Relaxed surfaces of MnRb3Rh2Hf4O14 (P-1)

Miller indices refer to the conventional cell with roughly a = 8.3 Å, b = 8.4 Å, c = 8.2 Å, alpha = 90.4°, beta = 60.4°, gamma = 120.8°. A slab's termination, or an adsorbate's site, needn't be the most stable one. Unless it was free, the lattice is the bulk crystal's, which may come from another functional.

A (3-11) slab (16 Hf, 4 Mn, 56 O, 12 Rb and 8 Rh atoms, net moment 16 μB), relaxed in r2SCAN with the first 39 atoms held:
96
Lattice="11.7262 0 0 -5.7652 13.1593 0 0 0 25.6904" pbc="T T F"
Hf 2.489 1.875 11.147
Rh -1.613 7.532 11.238
Hf 0.87 9.432 11.217
Mn 0 0 11.266
Hf 5.091 3.728 11.314
Rh 7.574 5.628 11.294
Hf 3.472 11.285 11.384
O 9.848 0.063 11.804
O 8.101 7.58 11.755
O 0.582 2.159 11.879
O 3.081 3.79 11.881
Rb 0.549 5.094 11.884
O -1.095 9.476 11.882
O 1.427 11.37 11.869
O 5.604 5.634 11.992
Rb 8.827 2.626 12.561
O -5.442 12.778 13.13
Rb 5.379 0.158 13.237
O 2.847 1.463 13.241
O 5.345 3.094 13.242
O 1.257 8.936 13.239
O 7.806 5.19 13.317
O -1.265 7.042 13.253
O 3.788 10.832 13.367
Hf 8.416 7.128 13.737
Hf 0.836 1.525 13.807
Rh 4.315 12.784 13.827
Mn 5.927 5.253 13.856
Hf -0.708 8.981 13.904
Rh 1.775 10.88 13.884
Hf 3.439 3.378 13.974
O 2.302 12.833 14.345
O 4.049 5.316 14.394
O 10.597 1.569 14.472
O 1.393 3.463 14.459
O 6.51 7.412 14.469
O -2.718 9.043 14.471
Rb 6.476 10.347 14.474
O -0.195 10.887 14.582
Rb -0.185 3.214 7.965
O 1.816 7.956 8.003
O 4.518 9.779 8.003
O 6.172 2.254 8.118
O 8.821 4.223 8.115
O -0.481 6.117 8.171
O -4.575 11.672 8.176
O 3.617 0.423 8.306
Mn 0.074 7.84 8.67
Hf 2.656 9.583 8.671
Rh 1.744 0.344 8.81
Rh 4.25 2.243 8.782
Hf 6.927 3.952 8.782
Hf 5.3 11.454 8.818
Hf -2.344 6.009 8.897
Rb 0.58 12.882 8.995
O 2.206 2.358 9.223
O -1.834 8.02 9.243
O 0.588 9.875 9.229
O 4.925 4.233 9.331
O 7.287 6.057 9.26
O 3.141 11.634 9.315
O 11.374 0.302 9.423
Rb -2.505 10.667 9.626
Rb 5.475 7.883 10.241
O 2.906 9.298 10.648
O 4.566 1.75 10.722
O 7.146 3.616 10.741
O 5.409 10.907 10.701
O -2.117 5.56 10.821
O 0.373 7.514 10.751
O -3.896 13.078 10.784
Rb 2.839 7.76 15.31
O 6.31 4.929 15.716
O 1.125 0.919 15.822
O 3.793 2.818 15.901
O -2.948 6.743 15.873
O -0.4 8.488 15.911
O 2.058 10.324 15.885
O 4.659 12.258 15.852
Rb -0.348 5.457 16.066
Hf 2.571 12.313 16.244
Hf 10.835 1.165 16.399
Rh 1.745 2.939 16.388
Rh 4.223 4.851 16.352
Hf 6.62 6.917 16.354
Hf -2.467 8.747 16.46
Mn 0.181 10.434 16.525
Rb 6.634 2.398 16.621
Rb -2.167 13.022 16.847
O 2.36 4.742 16.885
O 4.766 6.68 16.992
O 0.694 12.195 17.014
O 8.946 0.921 17.069
O -0.162 2.887 17.07
O 7.393 8.631 17.119
O -1.614 10.385 17.185

A (100) slab (8 Hf, 2 Mn, 28 O, 6 Rb and 4 Rh atoms, net moment 8 μB), relaxed in r2SCAN with the first 19 atoms held:
48
Lattice="8.2417 0 0 0.0089 8.3326 0 0 0 27.4878" pbc="T T F"
Rh 2.316 3.598 11.71
O 1.238 5.393 11.992
O 3.925 4.777 12.333
Rb 7.095 0.411 12.475
Hf 2.858 6.555 12.569
O 1.801 0.044 12.841
O 4.49 7.768 13.049
Hf 3.446 1.293 13.238
O 2.509 3.08 13.719
O 5.199 2.24 13.769
Mn 4.04 4.208 14.174
Rb 8.161 4.208 14.174
O 5.571 5.335 14.629
O 2.881 6.175 14.578
Hf 4.633 7.122 15.109
O 3.59 0.647 15.298
O 6.27 0.039 15.506
Hf 5.222 1.86 15.778
Rb 0.985 8.005 15.872
O 1.215 6.916 8.098
Rb 4.012 8.122 8.343
Mn 0.323 0.123 8.551
O 7.46 1.623 8.671
O 1.849 1.29 8.852
Hf 0.59 2.884 9.448
O 7.856 4.625 9.474
O 2.259 4.182 9.683
Hf 1.1 5.944 9.863
Rb 5.155 3.746 9.991
O 0.138 7.744 10.355
O 2.812 7.146 10.544
Rh 1.782 0.599 10.845
O 3.373 1.849 11.27
O 0.706 2.331 11.341
O 4.122 3.627 16.006
O 6.894 3.026 16.362
Rh 5.71 4.788 16.612
O 7.333 6.033 17.067
O 4.705 6.515 17.065
Rh 6.331 7.823 17.558
O 5.341 1.33 17.835
O 7.944 0.704 17.991
Hf 7.051 2.383 18.269
Rb 2.819 4.277 18.425
O 5.584 4.141 18.592
Hf 7.015 5.458 18.927
O 8.215 3.833 19.167
O 6.429 7.194 19.532

A (1-11) slab (8 Hf, 2 Mn, 28 O, 6 Rb and 4 Rh atoms, net moment 9.1 μB), relaxed in r2SCAN with the first 18 atoms held:
48
Lattice="8.2395 0 0 -0.061 8.2828 0 0 0 27.4026" pbc="T T F"
Hf 3.466 2.424 11.591
O 5.225 1.34 11.905
O 4.702 4.022 11.906
Hf 6.42 3.045 12.493
O 8.145 1.878 12.79
O 7.589 4.663 12.994
Rb 6.538 7.415 13.067
Rh 1.084 3.551 13.273
O 2.915 2.597 13.597
O 2.332 5.131 13.806
Mn 3.98 4.123 14.107
O 5.628 3.115 14.409
O 5.046 5.649 14.618
Rh 6.876 4.695 14.942
Rb 1.422 0.83 15.147
O 0.371 3.583 15.221
O 8.055 6.368 15.425
Hf 1.54 5.201 15.722
O 6.632 0.588 8.064
Mn 0.016 0.013 8.602
O 1.071 1.56 8.791
O 1.462 7.322 8.755
Rb 5.272 4.878 9.161
Rh 2.777 0.496 9.263
O 4.066 2.16 9.59
O 4.362 7.625 9.697
Hf 5.656 0.865 9.805
O 7.575 0.089 10.416
O 6.954 2.824 10.458
Hf 0.456 1.887 10.742
O 2.235 0.755 11.162
Rb 2.211 6.223 11.23
O 1.685 3.465 11.259
O 2.804 6.973 16.233
O 3.271 4.24 16.304
Hf 4.598 5.782 16.626
Rb 6.277 1.996 16.88
O 6.347 4.822 16.975
O 5.727 7.52 16.972
Hf 7.485 6.6 17.579
O 1.034 5.527 17.781
O 0.487 8.193 17.782
Hf 2.259 7.302 18.101
O 3.744 5.928 18.607
O 3.462 0.435 18.883
Rb 2.59 3.242 18.881
Rh 5.032 7.507 19.078
O 6.7 6.612 19.415

A (1-20) slab (12 Hf, 3 Mn, 42 O, 9 Rb and 6 Rh atoms, net moment 12 μB), relaxed in r2SCAN with the first 28 atoms held:
72
Lattice="8.2417 0 0 0.1706 11.6389 0 0 0 28.9251" pbc="T T F"
Rh 5.935 3.322 12.11
O 4.096 7.626 12.101
O 7.971 10.481 12.116
O 5.741 5.327 12.643
O 1.409 7.963 12.72
Hf 7.657 0.897 12.776
O 7.545 2.871 13.346
Hf 1.361 9.992 13.326
O 3.052 5.372 13.482
O 1.168 0.359 13.72
O 4.917 2.86 13.857
Hf 3.028 7.378 13.877
Hf 4.804 4.834 14.426
O 2.981 9.406 14.483
O 6.72 0.404 14.56
Rh 6.526 2.408 15.093
O 4.661 6.889 15.086
O 0.294 9.743 15.102
Rb 1.155 4.065 15.303
O 6.45 4.428 15.672
O 1.98 7.092 15.697
Mn 0.179 11.58 15.684
Rb 4.3 11.58 15.684
Rb 7.274 7.456 16.066
O 8.136 1.777 16.267
O 3.769 4.632 16.282
Rh 1.904 9.112 16.276
O 1.71 11.117 16.809
O 3.93 5.008 7.908
O 5.459 2.241 8.603
Hf 3.732 6.75 8.88
Hf 5.171 4.097 9.184
O 3.473 8.679 9.156
O 7.466 11.36 9.16
O 5.397 6.212 9.728
Hf 6.901 1.569 9.798
O 0.734 8.69 9.902
O 6.962 3.66 10.26
Hf 0.646 10.566 10.312
O 2.642 6.249 10.447
Rb 5.337 9.836 10.755
O 0.392 1.153 10.946
Rh 2.453 8.284 10.927
O 4.259 3.921 10.955
Rb 8.016 6.21 11.051
O 5.953 1.261 11.529
O 2.383 10.315 11.467
Mn 4.18 5.784 11.591
Rb 3.012 1.636 11.91
O 5.543 2.094 16.923
Hf 3.628 6.652 16.943
Hf 5.42 4.076 17.464
O 3.505 8.693 17.456
O 5.395 6.149 17.879
O 7.282 11.11 18.021
O 0.91 8.709 18.059
Hf 7.16 1.483 18.301
O 7.15 3.646 18.595
Hf 1.009 10.747 18.604
O 2.694 6.261 18.727
O 0.675 1.041 19.161
Rh 2.657 8.303 19.212
O 4.243 4.03 19.252
Rb 8.093 6.227 19.44
Mn 4.291 5.959 19.823
O 2.507 10.239 19.834
Rb 5.296 10.158 19.804
O 5.914 1.575 19.861
Rb 3.048 1.657 20.228
Rh 5.915 3.576 20.222
O 4.148 7.705 20.348
O 5.678 5.362 20.899

A (1-20) slab (20 Hf, 5 Mn, 70 O, 15 Rb and 10 Rh atoms, net moment 20 μB), relaxed in r2SCAN with the first 28 atoms held:
120
Lattice="8.2417 0 0 0.1706 11.6389 0 0 0 37.2575" pbc="T T F"
O 8.136 1.777 16.267
O 3.769 4.632 16.282
Rh 1.904 9.112 16.276
O 1.71 11.117 16.809
O 5.449 2.114 16.886
Hf 3.626 6.687 16.943
Hf 5.401 4.143 17.492
O 3.513 8.661 17.512
O 7.262 11.162 17.649
O 5.378 6.149 17.886
Hf 7.068 1.529 18.043
O 0.885 8.649 18.023
O 7.021 3.557 18.649
Hf 0.773 10.624 18.592
O 2.689 6.194 18.726
O 0.459 1.04 19.253
O 4.334 3.894 19.268
Rh 2.495 8.198 19.259
Rb 5.366 9.854 19.469
O 2.419 10.218 19.838
O 6.02 1.243 19.863
Rb 0.099 5.731 19.851
Mn 4.219 5.731 19.851
Rb 3.073 1.607 20.232
Rh 5.944 3.263 20.442
O 4.105 7.567 20.433
O 7.98 10.421 20.449
O 5.75 5.268 20.975
O 3.905 5.002 7.91
O 5.441 2.213 8.592
Hf 3.724 6.733 8.902
O 7.466 11.335 9.149
Hf 5.153 4.071 9.168
O 3.472 8.661 9.206
O 5.392 6.184 9.728
Hf 6.896 1.545 9.778
O 0.75 8.659 9.927
O 6.949 3.643 10.232
Hf 0.631 10.544 10.32
O 2.644 6.234 10.478
Rb 5.33 9.844 10.801
O 0.4 1.143 10.925
O 4.237 3.895 10.935
Rb 8 6.194 11.047
Rh 2.456 8.265 10.965
O 5.958 1.238 11.507
O 2.378 10.301 11.475
Mn 4.188 5.753 11.604
Rb 3.043 1.576 11.896
Rh 5.912 3.3 12.071
O 4.134 7.601 12.127
O 7.935 10.462 12.092
O 5.741 5.268 12.639
Hf 7.693 0.913 12.763
O 1.378 7.963 12.783
O 7.507 2.869 13.32
Hf 1.382 9.969 13.334
O 3.075 5.365 13.489
O 1.155 0.356 13.706
O 4.916 2.855 13.84
Hf 3.032 7.373 13.87
O 6.726 0.407 14.55
Hf 4.81 4.821 14.453
O 2.989 9.413 14.48
Rh 6.52 2.404 15.084
O 4.666 6.881 15.093
O 0.295 9.752 15.095
Rb 1.14 4.078 15.205
O 6.456 4.423 15.679
O 1.987 7.092 15.702
Mn 0.178 11.585 15.682
Rb 4.383 11.478 15.76
Rb 7.293 7.433 16.024
Hf 7.652 0.842 21.103
O 1.415 7.906 21.062
O 7.546 2.804 21.688
Hf 1.389 9.943 21.655
O 3.071 5.306 21.832
O 1.162 0.32 22.052
O 4.935 2.806 22.201
Hf 3.045 7.318 22.212
O 3.045 9.364 22.749
Hf 4.833 4.767 22.751
O 6.754 0.35 22.923
O 4.698 6.835 23.395
O 0.325 9.732 23.435
Rh 6.554 2.343 23.476
Rb 1.224 3.904 23.667
O 6.494 4.383 24.005
Mn 0.264 11.607 23.96
O 2.026 7.056 24.052
Rb 7.314 7.446 24.256
Rb 4.653 11.219 24.344
Rh 1.979 9.101 24.544
O 3.836 4.582 24.649
O 8.114 1.699 24.654
O 1.876 11.134 24.974
O 5.602 2.046 25.335
Hf 3.704 6.612 25.269
O 3.616 8.679 25.685
Hf 5.504 4.05 25.806
O 5.485 6.136 26.182
O 1.053 8.746 26.363
O 7.412 11.084 26.47
Hf 7.254 1.464 26.702
Hf 1.203 10.797 26.817
O 7.244 3.638 26.933
O 2.809 6.292 27.087
O 0.846 1.083 27.406
Rh 2.824 8.354 27.481
O 4.371 4.058 27.628
Rb 8.2 6.281 27.674
O 2.725 10.322 28.028
Mn 4.431 6 28.15
O 6.067 1.595 28.304
Rb 5.503 10.201 28.382
Rb 3.189 1.675 28.534
Rh 6.052 3.615 28.587
O 4.305 7.763 28.635
O 5.835 5.426 29.21

A (-231) slab (20 Hf, 5 Mn, 70 O, 15 Rb and 10 Rh atoms, net moment 20 μB), relaxed in r2SCAN with the first 43 atoms held:
120
Lattice="8.32 0 0 -0.0559 20.0391 0 0 0 28.8567" pbc="T T F"
Hf 2.329 5.654 12.128
Rb 7.827 8.169 12.744
O 2.875 2.285 13.067
O 6.409 10.776 13.134
O 0.433 16.497 13.142
Rb 6.239 3.349 13.23
O 4.042 5.182 13.199
O 2.295 7.393 13.236
O 5.099 7.86 13.209
O 7.529 13.665 13.158
O 1.807 19.344 13.224
O 0.115 1.515 13.261
O 3.669 10.239 13.318
O 4.893 13.072 13.302
O 6.013 15.961 13.326
O 7.323 18.876 13.251
O 1.283 4.413 13.393
Rb 4.595 18.567 13.716
Hf 1.829 1.044 14.331
Rh 2.998 3.857 14.42
Mn 4.158 6.697 14.428
Rh 5.318 9.538 14.436
Hf 0.606 18.156 14.377
Hf 6.487 12.351 14.525
Hf 7.654 15.278 14.48
Rb 3.665 14.867 15.141
O 4.647 3.156 15.539
O 7.033 8.982 15.464
O 2.247 17.474 15.531
O 3.423 0.323 15.555
O 3.216 5.535 15.647
O 6.021 6.002 15.621
Rb 2.077 10.046 15.627
O 8.2 11.879 15.596
O 6.453 14.09 15.633
O 0.937 14.558 15.606
O 1.907 2.619 15.723
O 4.273 8.213 15.658
O 7.827 16.937 15.715
O 0.731 19.769 15.699
O 5.441 11.11 15.79
Rb 0.489 5.226 16.113
Hf 5.986 7.741 16.728
Rb 6.217 15.467 6.504
O 0.197 3.186 8.328
O 6.116 17.435 8.276
O 1.346 6.101 8.404
O 2.801 9.026 8.395
O 3.754 11.977 8.504
O 4.717 14.715 8.486
O 8.145 19.992 8.512
Hf 7.887 1.684 9.421
Hf 6.738 18.902 9.441
Hf 2.037 7.623 9.472
Hf 0.675 4.672 9.597
Rh 3.065 10.582 9.634
Mn 4.077 13.388 9.623
Rh 5.291 16.18 9.677
O 6.118 0.762 9.841
Rb 3.579 1.635 10.063
O 2.231 4.034 10.694
O 6.978 15.701 10.683
Rb 1.771 16.37 10.69
O 3.416 6.931 10.755
O 4.591 9.787 10.779
O 5.92 12.702 10.807
O 0.942 1.14 10.85
O 7.826 3.369 10.881
O 1.844 9.177 10.897
O 3.139 12.27 10.941
O 5.556 17.89 10.923
O 8.179 18.514 10.866
O 0.73 6.284 10.965
O 4.186 14.92 10.958
Rb 0.34 11.749 11.264
Hf 4.734 11.483 11.936
Hf 5.881 14.405 11.924
Rh 1.139 2.823 12.028
Rh 7.11 17.22 12.032
Hf 3.467 8.604 12.073
Mn 0.044 19.989 12.074
Hf 4.836 4.799 16.726
Rh 7.173 10.563 16.826
Mn 8.22 13.435 16.767
Rh 1.144 16.22 16.829
Hf 3.55 1.905 16.882
Hf 2.341 19.033 16.919
Rb 7.829 1.581 17.302
O 7.57 7.072 17.913
Rb 6.071 16.57 17.856
O 2.343 0.73 18.029
O 5.138 1.14 17.956
O 6.487 4.198 17.953
O 0.488 9.997 18.013
O 7.359 12.257 18.009
O 0.065 14.919 17.987
O 2.722 15.564 17.961
O 4.023 18.554 17.966
O 3.731 3.61 18.121
O 4.892 6.45 18.121
O 6.071 9.339 18.175
O 1.268 17.745 18.179
Rb 4.65 11.756 18.55
O 2.149 12.634 18.999
Rh 5.281 2.833 19.181
Rh 2.91 17.277 19.219
Mn 4.14 0.035 19.257
Hf 6.318 5.784 19.326
Hf 7.637 8.74 19.263
Hf 0.384 11.724 19.447
Hf 1.491 14.536 19.404
O 4.392 1.526 20.346
O 0.101 13.449 20.37
O 3.343 18.823 20.406
O 5.483 4.409 20.465
O 7.05 7.239 20.462
O 8.063 10.214 20.548
O 2.091 16 20.59
Rb 2.923 3.778 20.942
Rb 1.571 18.015 22.133
